Relaxed structures: Pm-3m LaCd(110) on Pnma CaZrO3(100)

2 cells of LaCd(110) on 1 of CaZrO3(100), with [1-10] along [001]; the film is strained by +2.4% and +0.9% in the plane and −1.8% along its normal. The learned potential PET-MAD placed the film on the substrate, for up to three pairs of terminations. DFT then relaxed up to 6 Å on each side of the interface, with the rest of the substrate held and the rest of the film rigid, and the same atoms of each slab alone.

The interface (14 Ca, 10 Cd, 10 La, 42 O and 14 Zr atoms), relaxed in r2SCAN+rVV10:
90
Lattice="5.572 0 0 0 7.9986 0 0 0 44.8" pbc="T T F"
O 3.696 0.136 6.531
O 3.696 3.867 6.525
O 0.54 2.001 7.021
Ca 2.909 6.001 7.204
Zr 5.404 0.099 7.443
Zr 5.404 3.903 7.44
Ca 2.717 2.005 7.481
O 5.246 6 7.484
O 1.7 4.42 8.507
O 1.697 7.573 8.511
O 4.57 0.414 9.207
O 4.569 3.583 9.203
Ca 0.105 6 9.93
O 2.192 2 9.971
Zr 2.747 0.003 10.225
Zr 2.748 3.997 10.225
O 3.389 5.998 10.42
Ca 5.497 2.001 10.615
O 1.116 4.466 11.415
O 1.117 7.531 11.417
O 3.882 0.454 11.981
O 3.882 3.545 11.981
Ca 2.711 5.999 12.83
O 0.597 2 12.893
Zr 0 0 13.132
Zr 0 3.999 13.132
Ca 2.861 2 13.434
O 4.975 5.999 13.37
O 1.69 4.454 14.282
O 1.69 7.544 14.282
O 4.475 0.454 14.864
O 4.475 3.545 14.864
Ca 0.075 5.999 15.713
O 2.189 2 15.776
Zr 2.786 0 16.015
Zr 2.786 3.999 16.015
Ca 5.497 2 16.316
O 3.383 5.999 16.253
O 1.096 4.454 17.165
O 1.096 7.544 17.165
O 3.882 0.454 17.747
O 3.882 3.545 17.747
Ca 2.711 5.999 18.595
O 0.597 2 18.658
Zr 0 0 18.897
Zr 0 3.999 18.897
O 4.975 5.999 19.136
Ca 2.861 2 19.199
O 1.69 4.454 20.048
O 1.69 7.544 20.048
O 4.473 0.463 20.629
O 4.473 3.536 20.629
Ca 0.071 5.999 21.463
O 2.184 2 21.55
Zr 2.791 0 21.779
Zr 2.791 4 21.779
O 3.371 5.999 22.041
Ca 5.504 1.999 22.091
O 1.048 4.401 22.875
O 1.048 7.599 22.875
O 3.845 0.448 23.526
O 3.844 3.552 23.526
Ca 2.758 5.998 24.429
O 0.542 2 24.57
Zr 0.012 4.054 24.633
Zr 0.011 7.944 24.633
O 4.979 5.999 24.84
Ca 2.852 2 24.877
O 1.613 4.405 25.794
O 1.613 7.593 25.794
La 0.87 5.998 27.427
La 0.716 1.999 27.481
Cd 3.767 0.133 27.601
Cd 3.767 3.865 27.602
Cd 0.862 0.007 30.212
Cd 0.862 3.991 30.212
La 3.696 5.999 30.283
La 3.661 1.999 30.364
Cd 3.746 -0.001 33.026
La 0.96 1.999 33.026
Cd 3.746 3.999 33.026
La 0.96 5.998 33.026
La 3.742 1.995 35.67
La 3.742 5.994 35.67
Cd 0.958 0.002 35.82
Cd 0.958 4.001 35.82
Cd 3.748 3.997 38.3
Cd 3.748 7.996 38.3
La 0.96 1.999 38.421
La 0.96 5.999 38.421

The strained slab of Pm-3m LaCd(110) alone (10 Cd and 10 La atoms), relaxed in r2SCAN+rVV10:
20
Lattice="5.572 0 0 0 7.9986 0 0 0 24" pbc="T T F"
Cd 3.513 0.003 6.631
Cd 3.513 4.002 6.631
La 0.727 2.002 6.654
La 0.727 6.002 6.654
Cd 0.72 0.003 9.262
La 3.507 2.003 9.267
Cd 0.72 4.002 9.262
La 3.507 6.002 9.267
Cd 3.508 0.003 12
La 0.722 2.002 12
Cd 3.508 4.002 12
La 0.722 6.002 12
La 3.504 1.998 14.645
La 3.504 5.997 14.645
Cd 0.721 0.005 14.795
Cd 0.721 4.005 14.795
Cd 3.51 0.001 17.274
Cd 3.51 4.001 17.274
La 0.723 2.003 17.395
La 0.723 6.002 17.395
